Relaxed structures: amorphous As21In17Ag5Se57

A learned potential made each cell by melting and quenching, and DFT then relaxed it at 0 K.

A cell of the glass, with its volume free (Ag5As20In17Se56), relaxed in r2SCAN+rVV10:
98
Lattice="14.023 0 0 0 14.023 0 0 0 14.023" pbc="T T T"
Se 11.607 1.137 0.182
In 10.615 12.736 0.179
In 3.419 3.971 0.485
Se 2.111 6.274 0.675
As 9.337 6.934 0.73
As 6.14 8.619 0.832
Se 2.284 10.489 0.768
Se 12.764 11.433 1.14
Se 9.285 9.276 1.151
Se 8.221 12.649 1.207
Se 5.135 0.417 1.303
Se 8.596 2.817 1.298
As 13.565 0.532 1.397
Se 2.911 1.601 1.621
Se 0.276 2.791 1.928
In 11.72 9.192 2.095
Se 5.234 4.781 2.512
In 6.451 2.276 2.65
Se 9.804 4.216 2.785
As 2.552 10.793 3.208
As 12.242 13.687 3.34
In 7.675 5.492 3.425
Ag 4.114 6.969 3.577
Se 11.993 7.136 3.613
Se 0.797 9.121 3.564
Se 4.508 9.545 3.686
In 8.809 12.424 3.681
Se 1.937 4.955 3.838
As 13.989 3.562 4.266
Se 11.415 1.629 4.447
Se 10.74 10.832 4.362
Se 9.082 1.037 4.499
Se 7.776 7.848 4.656
As 5.088 12.968 4.674
Se 14.018 13.035 4.784
Se 5.945 1.212 4.973
As 3.232 3.48 5.262
In 10.567 8.317 5.428
Se 1.264 2.108 5.656
Se 6.904 4.379 5.718
Se 7.148 11.965 5.684
As 0.927 9.476 5.958
As 3.503 6.848 6.231
Ag 3.71 10.368 6.286
In 12.298 11.984 6.414
Se 3.603 12.938 6.46
Ag 6.487 9.555 6.555
As 7.638 6.385 6.692
Se 1.144 7.206 6.734
Se 10.075 6.034 6.866
Se 12.743 9.441 6.948
In 8.574 0.363 7.014
Se 3.208 4.749 7.377
Se 4.479 8.354 7.804
Se 9.028 9.295 7.763
As 5.268 2.313 7.912
Se 9.576 2.761 7.917
Se 10.45 12.834 8.035
As 11.866 2.032 8.42
Se 13.066 4.104 8.375
Se 0.043 13.165 8.546
Se 6.623 0.432 8.774
Se 3.218 1.758 9.066
Ag 1.61 8.006 9.243
In 9.799 7.197 9.328
Se 6.148 4.067 9.361
As 8.424 10.764 9.634
Se 5.953 10.833 9.672
Se 12.399 7.392 9.762
In 8.162 2.481 10.148
As 1.427 11.923 10.1
Se 0.078 9.918 10.223
In 12.142 13.267 10.365
As 12.942 5.238 10.505
Se 2.844 6.151 10.729
Se 11.731 1.757 10.782
In 3.655 3.614 10.797
Se 9.102 5.1 11.016
Se 8.601 8.905 11.152
As 5.887 9.042 11.258
Se 3.298 9.446 11.608
Se 3.989 13.767 11.665
Se 10.801 11.521 11.815
Se 0.421 12.821 12.129
As 11.116 4.769 12.234
As 1.032 5.681 12.232
Se 8.39 1.015 12.259
Se 1.455 3.318 12.508
As 10.854 7.207 12.721
In 13.108 10.395 12.683
Se 5.374 3.667 12.803
In 5.903 1.069 12.871
In 4.005 11.591 13.032
Se 6.474 10.485 13.222
Ag 2.044 0.466 13.42
Se 7.136 6.844 13.603
Se 12.896 7.94 13.826
In 3.631 8.247 13.999

A cell of the glass, with its volume free (Ag5As22In17Se58), relaxed in r2SCAN+rVV10:
102
Lattice="14.1357 0 0 0 14.1357 0 0 0 14.1357" pbc="T T T"
Ag 3.928 6.901 0.092
Se 0.002 5.525 0.207
Se 10.233 8.631 0.172
As 7.401 11.879 0.34
In 0.494 2.899 0.372
In 4.002 10.535 0.451
Se 8.132 0.057 0.618
Se 5.884 8.639 0.57
Se 8.791 5.301 0.833
As 10.97 6.5 0.898
Ag 10.676 13.572 0.966
As 0.056 10.977 1.115
Se 12.535 1.489 1.435
Se 5.697 3.397 1.641
As 3.27 12.715 1.727
As 11.793 3.75 1.814
Se 12.184 11.861 2.174
Se 2.028 1.894 2.279
Se 2.338 6.19 2.282
Ag 7.43 6.979 2.284
As 9.355 3.428 2.363
In 10.644 9.699 2.509
Ag 5.955 0.976 2.576
In 3.525 4.048 2.988
Se 2.282 9.379 3.062
As 1.483 11.655 3.073
Se 5.282 12.661 3.161
Se 12.842 8.241 3.364
Se 8.937 11.641 3.492
In 0.234 6.156 3.756
As 5.121 9 3.853
Se 12.733 4.083 4.056
Se 5.517 6.756 4.068
Se 9.174 8.056 4.095
In 0.288 1.98 4.241
Se 9.45 4.587 4.447
As 7.69 9.832 4.429
Se 9.996 1.057 4.681
Se 12.793 0.03 4.769
Se 7.576 1.393 4.753
As 7.342 3.769 5.186
Se 3.847 2.983 5.363
In 1.907 9.231 5.713
In 4.839 12.414 5.801
Ag 9.473 12.811 5.865
In 12.882 8.413 5.975
Se 1.025 6.78 6.171
Se 4.481 9.66 6.215
Se 1.61 3.019 6.259
Se 2.372 13.094 6.258
Se 14.018 10.634 6.524
As 7.698 9.876 6.925
As 13.193 0.195 7.135
In 10.281 2.088 7.181
Se 7.173 12.2 7.154
Se 10.055 9.966 7.427
Se 5.233 0.749 7.471
Se 12.92 2.559 7.497
Se 8.046 3.692 7.495
Se 4.918 6.136 7.529
Se 11.798 6.672 7.557
In 5.177 3.488 7.828
Se 10.969 13.674 7.965
As 2.937 0.332 8.137
As 9.826 7.728 8.384
As 6.289 6.859 9.349
Se 1.811 8.742 9.278
Se 0.363 5.238 9.623
Se 10.905 3.451 9.801
As 12.874 8.727 9.796
Se 5.867 9.34 9.795
Se 3.441 12.729 9.831
Se 14.131 12.893 9.95
Se 7.438 0.391 10.158
Se 4.131 2.739 10.151
As 11.94 12.026 10.33
Se 10.719 8.054 10.622
As 0.539 7.298 10.796
In 5.01 0.251 11.092
In 1.984 3.883 11.092
Se 4.682 6.164 11.064
In 3.64 8.729 11.067
Se 7.379 3.841 11.238
In 12.21 1.961 11.493
As 1.029 11.404 11.6
As 9.679 4.422 11.685
Se 8.169 7.166 11.95
Se 12.972 10.195 11.865
Se 0.601 1.8 12.081
Se 11.381 13.624 12.117
In 8.837 0.42 12.244
In 6.991 9.469 12.354
As 6.522 5.64 12.677
Se 5.558 11.848 12.744
Se 8.979 11.18 12.831
Se 12.176 5.832 13.012
Se 10.25 2.615 13.225
Se 2.313 9.02 13.264
As 4.975 3.088 13.445
Se 4.207 0.866 13.525
Se 2.945 4.471 13.514
Se 0.679 12.716 13.679

A cell of the glass, with its volume free (Ag5As20In17Se56), relaxed in r2SCAN+rVV10:
98
Lattice="13.9069 0 0 0 13.9069 0 0 0 13.9069" pbc="T T T"
Se 9.871 5.003 0.237
As 4.176 6.853 0.295
In 12.988 11.46 0.312
Se 13.38 3.342 0.438
In 0.751 7.235 0.403
Se 6.664 2.167 0.528
Se 9.138 9.098 0.683
As 13.556 0.991 0.899
Se 6.795 12.681 0.86
In 9.275 11.927 1.208
In 7.33 4.526 1.355
Se 12.807 9.111 1.378
Se 10.02 0.734 1.704
As 11.411 3.788 1.799
Se 2.937 12.235 1.828
As 7.737 1.035 2.389
Se 5.486 9.228 2.351
Se 12.503 5.815 2.557
As 1.276 1.529 2.705
Se 1.926 7.608 2.82
In 5.318 11.866 2.824
As 3.913 3.719 3.037
In 8.037 9.141 3.116
Se 5.561 5.415 3.206
Se 13.515 12.159 3.201
Se 4.791 1.446 3.588
Se 8.805 6.636 3.609
Se 8.184 3.234 3.733
Ag 0.875 5.283 3.653
In 0.27 9.439 3.725
Se 9.754 11.037 3.713
As 1.831 13.214 3.663
As 10.434 2.621 4.299
In 4.128 8.174 4.405
Se 13.764 2.175 4.497
In 11.178 6.372 4.797
Se 2.721 4.33 5.144
Ag 8.388 12.782 5.093
In 12.462 13.869 5.087
Se 2.615 10.243 5.185
Se 5.845 12.4 5.345
Se 12.556 8.455 5.575
Se 6.651 8.69 5.597
As 7.564 6.43 5.778
As 4.843 0.712 5.907
Se 10.097 0.731 5.859
Se 10.782 4.2 6.139
Se 3.811 6.159 6.182
Ag 10.335 9.687 6.278
Se 6.818 1.976 6.513
Se 13.789 12.497 6.876
Se 9.239 7.148 7.353
In 3.118 9.904 7.725
Ag 12.729 10.216 7.676
Se 8.965 11.156 7.901
As 0.997 6.008 8.127
Se 13.185 2.178 8.19
As 7.629 0.55 8.312
Se 3.024 2.43 8.313
In 7.44 9.03 8.31
Se 0.938 8.432 8.404
Se 6.309 5.59 8.847
Se 4.904 8.402 8.761
Se 5.444 13.633 8.754
As 13.359 13.732 8.909
As 8.25 4.171 8.965
Se 2.581 12.153 8.966
Se 12.652 5.838 9.07
As 10.986 2.15 9.207
Se 10.956 13.635 9.17
In 4.288 4.264 9.692
As 6.153 11.611 9.908
Se 7.664 2.167 10.187
Se 12.245 10.218 10.239
Se 2.037 5.661 10.325
As 3.169 1.267 10.399
Ag 0.437 11.733 10.455
In 9.655 10.975 10.632
Se 8.653 8.519 10.718
In 13.578 7.975 10.79
Se 3.947 11.451 10.944
Se 9.243 5.195 10.961
In 13.629 4.357 11.179
Se 0.824 1.718 11.31
Se 7.751 12.675 11.344
Se 11.622 2.446 11.61
Se 4.381 2.761 11.794
As 3.83 8.116 12.055
As 9.379 3.268 12.355
Se 1.627 9.029 12.518
Se 12.696 6.346 12.707
In 7.279 8.531 12.933
Se 1.215 12.277 12.898
Se 5.097 9.996 12.967
Se 10.843 12.27 13.025
Se 6.234 6.015 13.133
As 1.658 0.705 13.378
Se 2.477 5.217 13.791

A cell of the glass, with its volume free (Ag5As22In17Se58), relaxed in r2SCAN+rVV10:
102
Lattice="14.0755 0 0 0 14.0755 0 0 0 14.0755" pbc="T T T"
As 6.051 1.065 -0.001
Se 10.764 5.718 0.045
Se 6.575 6.717 0.114
Se 13.818 4.229 0.531
Se 2.51 6.45 0.621
In 9.776 2.942 0.76
Se 4.596 9.778 0.906
Se 8.5 10.639 0.905
Se 9.19 0.333 1.28
As 10.875 7.797 1.286
Se 1.603 11.744 1.296
Se 13.374 7.983 1.446
Se 4.622 3.554 1.496
Se 5.26 13.729 1.814
As 12.437 3.021 2.067
As 13.413 0.753 2.2
Se 8.088 4.49 2.195
As 0.94 5.473 2.205
In 13.52 10.563 2.197
In 6.432 11.308 2.339
In 2.574 3.44 3.141
As 6.277 3.352 3.205
In 4.649 8.628 3.341
Se 11.114 10.69 3.347
Se 1.346 1.129 3.424
In 10.164 13.199 3.482
Se 10.641 7.247 3.64
Se 7.237 8.143 3.633
Ag 2.691 12.739 3.558
Se 2.289 7.713 3.834
As 10.649 4.837 3.929
Se 13.061 4.151 4.073
In 6.537 0.462 4.159
Se 12.234 0.437 4.283
As 5.268 5.395 4.391
Se 4.621 11.031 4.426
Se 7.925 12.275 4.511
Se 0.622 11.133 4.616
Se 4.049 0.58 4.895
Se 8.239 2.006 5.377
Se 3.454 4.291 5.461
As 1.543 9.072 5.657
In 12.348 10.312 5.738
Se 13.504 7.938 5.756
As 6.927 8.266 5.979
Se 10.155 4.817 6.26
Se 6.427 5.915 6.451
Ag 6.145 10.985 6.54
In 11.848 2.952 6.98
Se 9.346 8.267 6.992
Se 1.531 13.703 6.99
Se 10.965 0.436 7.233
As 8.575 0.536 7.21
As 3.563 0.94 7.25
Se 0.349 3.127 7.164
Se 10.159 10.491 7.28
Se 2.624 6.59 8.077
Se 5.008 13.336 8.242
Se 13.374 11.359 8.314
Se 12.259 6.706 8.449
Se 3.401 10.134 8.521
In 0.441 5.279 8.551
Se 7.994 2.219 8.936
Se 7.109 10.918 8.988
As 1.182 12.721 9.158
Ag 11.437 12.81 9.343
As 1.909 8.434 9.378
Ag 13.363 8.945 9.387
In 8.239 8.471 9.524
Se 2.515 2.449 9.594
Se 11.681 3.311 9.695
Se 5.796 7.62 9.814
Se 8.91 5.788 9.953
In 6.314 0.559 10.077
As 5.2 9.914 10.169
Se 13.625 0.042 10.446
As 11.305 5.616 10.416
As 4.407 2.334 10.922
In 9.847 1.972 11.039
Se 9.646 13.418 11.071
Se 0.292 4.938 11.272
In 0.498 2.265 11.409
Se 2.796 8.077 11.642
Se 5.018 4.421 11.811
As 12.511 10.701 11.765
Se 12.648 8.343 11.919
Se 9.256 8.902 11.972
Se 0.825 10.858 12.041
In 2.677 5.445 12.208
Se 3.178 12.999 12.338
Se 6.53 13.454 12.418
In 8.582 6.161 12.624
Se 8.273 3.283 12.662
As 7.543 10.369 12.83
As 3.753 1.137 13
Se 11.896 1.921 13.079
As 5.683 8.647 13.15
As 0.953 12.902 13.319
Ag 0.758 8.039 13.362
In 10.813 13.627 13.405
Se 1.827 2.263 13.757
Se 11.833 11.324 14.024

A cell of the glass, with its volume free (Ag5As20In17Se56), relaxed in r2SCAN+rVV10:
98
Lattice="13.8843 0 0 0 13.8843 0 0 0 13.8843" pbc="T T T"
Se 13.827 6.963 0.001
As 3.314 0.705 0.11
As 1.153 8.927 0.348
Se 8.507 11.828 0.411
As 8.612 5.519 0.543
Se 10.881 4.675 0.555
Ag 7.021 1.829 0.764
Se 2.853 5.357 0.846
Se 5.185 5.446 1.047
Se 5.559 9.731 1.181
Se 11.831 10.104 1.193
Se 9.103 7.753 1.356
In 11.743 7.322 1.502
In 10.352 13.691 1.718
In 0.555 2.037 2.008
Se 1.994 12.34 2.197
As 7.191 11.242 2.332
Se 5.974 13.355 2.277
As 5.918 3.593 2.391
Se 13.648 4.503 2.539
Se 8.847 1.792 2.786
Se 7.792 5.044 2.787
Ag 6.24 7.736 2.779
Se 1.616 8.702 2.812
In 3.674 10.416 2.822
In 11.055 3.34 2.89
Se 12.397 0.998 3.192
Se 2.84 1.949 3.271
In 2.533 6.268 3.323
As 10.908 10.091 3.489
Se 9.852 12.243 3.84
As 2.908 13.587 3.967
Se 12.179 7.192 4.074
Se 13.06 10.7 4.419
Se 0.974 4.59 4.575
Se 4.743 6.51 4.645
Se 10.89 5.346 4.782
In 5.684 13.375 4.889
Ag 5 3.887 4.994
Se 7.628 8.745 4.995
Se 4.472 10.916 5.276
Ag 8.29 1.798 5.491
Se 1.095 13.58 5.591
In 8.599 6.492 5.666
As 11.911 11.864 6.223
Se 7.88 13.132 6.29
Se 4.888 1.626 6.392
Se 7.468 4.279 6.409
As 1.741 7.089 6.37
In 5.374 8.547 6.396
Se 10.32 10.195 6.835
As 1.769 11.423 6.825
Se 10.5 2.303 7.032
Se 0.182 2.539 7.148
Se 13.351 6.799 7.173
In 2.579 1.07 7.526
Se 2.714 5.247 7.539
Se 2.837 8.821 7.776
Se 9.932 6.9 8.019
Se 13.498 11.242 8.042
As 6.187 12.959 8.045
In 12.052 8.852 8.31
In 9.451 4.293 8.362
As 13.322 0.7 8.477
Se 6.861 10.676 8.644
Se 6.122 7.367 8.738
Se 2.841 12.499 8.66
In 0.069 4.656 8.776
As 11.118 1.542 9.231
As 5.788 4.996 9.246
As 7.131 0.8 9.622
In 2.932 7.032 9.805
Se 2.481 2.238 9.997
Se 11.639 3.729 10.099
In 8.566 7.274 10.307
Se 7.87 4.622 10.506
As 0.389 1.363 10.704
As 4.99 0.377 10.868
Se 0.745 6.028 10.857
In 5.721 10.236 10.933
As 12.273 8.987 10.965
Se 10.671 10.773 11.077
Se 4.617 5.614 11.273
Se 3.174 9.469 11.276
As 8.254 13.371 11.395
As 0.615 12.84 11.551
Se 10.847 7.226 11.767
Ag 2.424 4.267 12.025
Se 7.274 8.561 12.199
Se 6.044 12.552 12.331
Se 2.809 12.692 12.506
Se 8.722 1.416 12.665
Se 5.038 2.003 12.719
Se 11.292 0.208 13.183
Se 3.146 7.956 13.172
In 9.674 9.6 13.224
Se 1.512 2.188 13.428
Se 13.51 13.172 13.697

A cell of the glass, with its volume free (Ag5As22In17Se58), relaxed in r2SCAN+rVV10:
102
Lattice="14.1891 0 0 0 14.1891 0 0 0 14.1891" pbc="T T T"
As 6.18 3.463 0.103
In 2.114 4.043 0.414
Se 6.781 8.677 0.769
In 13.047 7.091 0.866
Se 9.324 5.079 0.997
Se 4.139 5.526 1.205
In 8.525 13.275 1.47
Se 10.592 0.766 1.593
Se 6.695 1.992 1.944
Se 0.358 9.275 1.927
Se 0.852 2.223 1.982
As 4.689 13.4 2.012
Se 3.534 11.269 2.108
Se 0.61 5.625 2.234
Ag 8.762 7.906 2.273
In 9.083 2.897 2.375
Se 9.544 10.892 2.374
As 11.912 11.388 2.496
As 13.275 3.788 2.558
Se 11.296 7.413 2.831
In 5.334 9.498 2.79
Se 6.691 12.959 3.315
As 12.681 9.261 3.597
Ag 1.018 0.141 3.794
Se 3.91 7.518 3.824
Se 3.608 0.063 4.051
As 4.291 2.459 4.164
In 1.752 9.11 4.261
Se 12.656 0.43 4.472
Se 0.375 11.713 4.641
Se 8.07 6.799 4.718
Se 9.526 2.364 4.848
In 8.753 10.802 4.932
As 12.194 12.261 4.863
Se 13.254 3.682 5.032
Se 2.317 3.471 5.159
Se 6.242 10.189 5.189
Ag 7.161 0.385 5.356
As 10.929 4.144 5.63
Se 0.237 7.602 5.819
In 5.698 7.65 5.889
Se 10.685 9.48 6.043
Se 9.205 13.144 6.027
As 9.92 7.198 6.238
Se 5.505 2.075 6.258
As 2.243 6.544 6.382
Se 2.958 10.365 6.421
As 6.975 4.112 6.515
As 12.806 1.058 6.879
Se 2.275 14.007 7.025
In 0.647 11.845 7.405
As 2.78 3.349 7.536
Se 5.381 5.552 7.516
Se 3.496 8.431 7.612
Se 5.576 13.069 7.781
As 0.992 1.511 7.913
As 11.156 3.07 7.9
Se 12.516 13.221 7.946
Se 1.567 5.252 8.33
In 8.116 12.452 8.313
Se 8.142 3.053 8.378
Se 8.729 7.192 8.38
Se 12.543 4.717 8.68
Se 14.091 9.68 8.773
Se 6.367 10.043 8.839
As 4.458 11.518 9.159
Se 10.279 11.261 9.432
Se 4.54 1.664 9.806
In 10.056 8.763 9.943
Se 8.521 0.006 10.244
Se 1.311 12.821 10.181
As 1.096 0.983 10.435
As 6.403 8.301 10.546
In 7.728 4.093 10.779
Se 12.895 1.114 10.876
As 13.616 10.637 10.916
Ag 13.323 3.842 11.012
Se 12.41 8.352 11.303
In 6.167 0.413 11.437
Se 5.558 5.394 11.374
In 3.811 3.388 11.525
Se 9.778 5.569 11.544
Se 5.07 12.105 11.468
Se 4.383 8.752 11.731
In 9.02 12.03 11.756
Se 8.287 9.274 11.9
Se 1.568 4.528 12.071
Se 1.205 9.847 12.385
In 2.566 12.064 12.381
Se 7.715 2.249 12.688
As 10.796 0.526 13.323
As 13.22 1.179 13.331
As 10.483 4.065 13.293
Se 11.071 12.349 13.358
Se 12.707 4.816 13.544
Se 11.636 8.763 13.513
In 5.129 7.014 13.572
Ag 9.272 7.481 13.632
Se 7.153 12.774 13.575
Se 4.226 2.093 13.825
Se 14.009 13.205 13.969
Se 2.091 13.913 14.134
